Relaxed structures: Fm-3m YSb(100) on Fm-3m Cu(111)

4 cells of YSb(100) on 14 of Cu(111), with [011] along [1-21]; the film is strained by +0.9% and −0.2% in the plane and +0.1% along its normal. The learned potential PET-MAD placed the film on the substrate, for up to three pairs of terminations. DFT then relaxed up to 6 Å on each side of the interface, with the rest of the substrate held and the rest of the film rigid, and the same atoms of each slab alone.

The interface (84 Cu, 16 Sb and 16 Y atoms), relaxed in r2SCAN+rVV10:
116
Lattice="0 4.3716 0 -17.6675 0 0 0 0 35.84" pbc="T T F"
Cu -16.405 0.724 6.943
Cu -13.881 0.724 6.943
Cu -11.357 0.724 6.943
Cu -8.833 0.724 6.943
Cu -6.309 0.724 6.943
Cu -3.785 0.724 6.943
Cu -1.261 0.724 6.943
Cu -15.143 2.909 6.943
Cu -12.619 2.909 6.943
Cu -10.095 2.909 6.943
Cu -7.571 2.909 6.943
Cu -5.047 2.909 6.943
Cu -2.523 2.909 6.943
Cu 0.001 2.909 6.943
Cu -15.144 1.452 8.971
Cu -12.62 1.452 8.971
Cu -10.096 1.452 8.971
Cu -7.572 1.452 8.971
Cu -5.048 1.452 8.971
Cu -2.524 1.452 8.971
Cu 0 1.452 8.971
Cu -16.406 3.638 8.971
Cu -13.882 3.638 8.971
Cu -11.358 3.638 8.971
Cu -8.834 3.638 8.971
Cu -6.31 3.638 8.971
Cu -3.786 3.638 8.971
Cu -1.262 3.638 8.971
Cu -17.663 0.002 11.003
Cu -15.139 0.002 11.003
Cu -12.615 0.002 11.003
Cu -10.091 0.002 11.003
Cu -7.567 0.002 11.003
Cu -5.043 0.002 11.003
Cu -2.519 0.002 11.003
Cu -16.401 2.188 11.003
Cu -13.877 2.188 11.003
Cu -11.353 2.188 11.003
Cu -8.829 2.188 11.003
Cu -6.305 2.188 11.003
Cu -3.781 2.188 11.003
Cu -1.257 2.188 11.003
Cu -13.88 0.73 13.047
Cu -8.827 0.733 13.045
Cu -3.778 0.727 13.049
Cu -16.397 0.724 13.058
Cu -11.351 0.738 13.052
Cu -6.309 0.731 13.056
Cu -1.26 0.724 13.054
Cu -17.659 2.912 13.057
Cu -15.14 2.921 13.06
Cu -12.608 2.925 13.053
Cu -10.094 2.928 13.054
Cu -7.564 2.926 13.059
Cu -5.051 2.919 13.055
Cu -2.519 2.92 13.059
Cu -17.665 1.44 15.093
Cu -15.129 1.47 15.097
Cu -12.631 1.473 15.08
Cu -10.071 1.486 15.082
Cu -7.583 1.482 15.091
Cu -5.034 1.456 15.085
Cu -2.523 1.464 15.093
Cu -16.407 3.643 15.125
Cu -3.804 3.638 15.105
Cu -1.24 3.633 15.112
Cu -13.859 3.651 15.106
Cu -11.35 3.696 15.116
Cu -8.834 3.665 15.109
Cu -6.309 3.677 15.127
Cu -15.131 0.008 17.11
Cu -16.408 2.151 17.144
Cu -11.358 2.221 17.051
Cu -6.294 2.194 17.087
Cu -2.522 4.354 17.075
Cu -12.604 0.027 17.188
Cu -10.098 0.058 17.171
Cu -7.57 0.051 17.158
Cu -1.261 2.144 17.168
Cu -13.886 2.215 17.2
Cu -3.771 2.175 17.189
Cu -8.826 2.259 17.206
Cu -17.661 4.311 17.208
Cu -5.05 4.357 17.203
Sb -13.386 1.041 19.544
Sb -8.954 0.993 19.519
Sb -4.542 1.089 19.549
Sb -0.124 1.137 19.528
Y -11.173 3.201 19.716
Y -6.746 3.224 19.733
Y -15.585 3.266 19.738
Y -2.337 3.289 19.726
Y -8.96 1.044 22.684
Y -13.376 1.052 22.689
Y -4.541 1.06 22.692
Y -0.127 1.069 22.688
Sb -11.167 3.234 22.748
Sb -15.586 3.247 22.76
Sb -6.752 3.239 22.757
Sb -2.333 3.252 22.755
Sb -13.377 1.056 25.764
Sb -8.96 1.056 25.764
Sb -4.543 1.056 25.764
Sb -0.127 1.056 25.764
Y -15.583 3.242 25.843
Y -11.166 3.242 25.843
Y -6.75 3.242 25.843
Y -2.333 3.242 25.843
Y -13.381 1.058 28.751
Y -8.964 1.058 28.751
Y -4.547 1.058 28.751
Y -0.13 1.058 28.751
Sb -15.588 3.243 28.996
Sb -11.171 3.243 28.996
Sb -6.754 3.243 28.996
Sb -2.337 3.243 28.996

The strained slab of Fm-3m YSb(100) alone (16 Sb and 16 Y atoms), relaxed in r2SCAN+rVV10:
32
Lattice="0 4.3716 0 -17.6675 0 0 0 0 23.04" pbc="T T F"
Sb -13.375 1.023 6.776
Sb -8.958 1.023 6.776
Sb -4.541 1.023 6.776
Sb -0.124 1.023 6.776
Y -15.583 3.209 7.01
Y -11.166 3.209 7.01
Y -6.749 3.209 7.01
Y -2.332 3.209 7.01
Y -13.372 1.021 9.928
Y -8.956 1.021 9.928
Y -4.538 1.021 9.928
Y -0.122 1.021 9.928
Sb -15.581 3.207 10.017
Sb -11.164 3.207 10.017
Sb -6.747 3.207 10.017
Sb -2.33 3.207 10.017
Sb -13.37 1.017 13.026
Sb -8.953 1.017 13.026
Sb -4.536 1.017 13.026
Sb -0.119 1.017 13.026
Y -15.576 3.202 13.104
Y -11.159 3.202 13.104
Y -6.742 3.202 13.104
Y -2.325 3.202 13.104
Y -13.373 1.019 16.013
Y -8.957 1.019 16.013
Y -4.54 1.019 16.013
Y -0.123 1.019 16.013
Sb -15.581 3.204 16.258
Sb -11.164 3.204 16.258
Sb -6.747 3.204 16.258
Sb -2.33 3.204 16.258
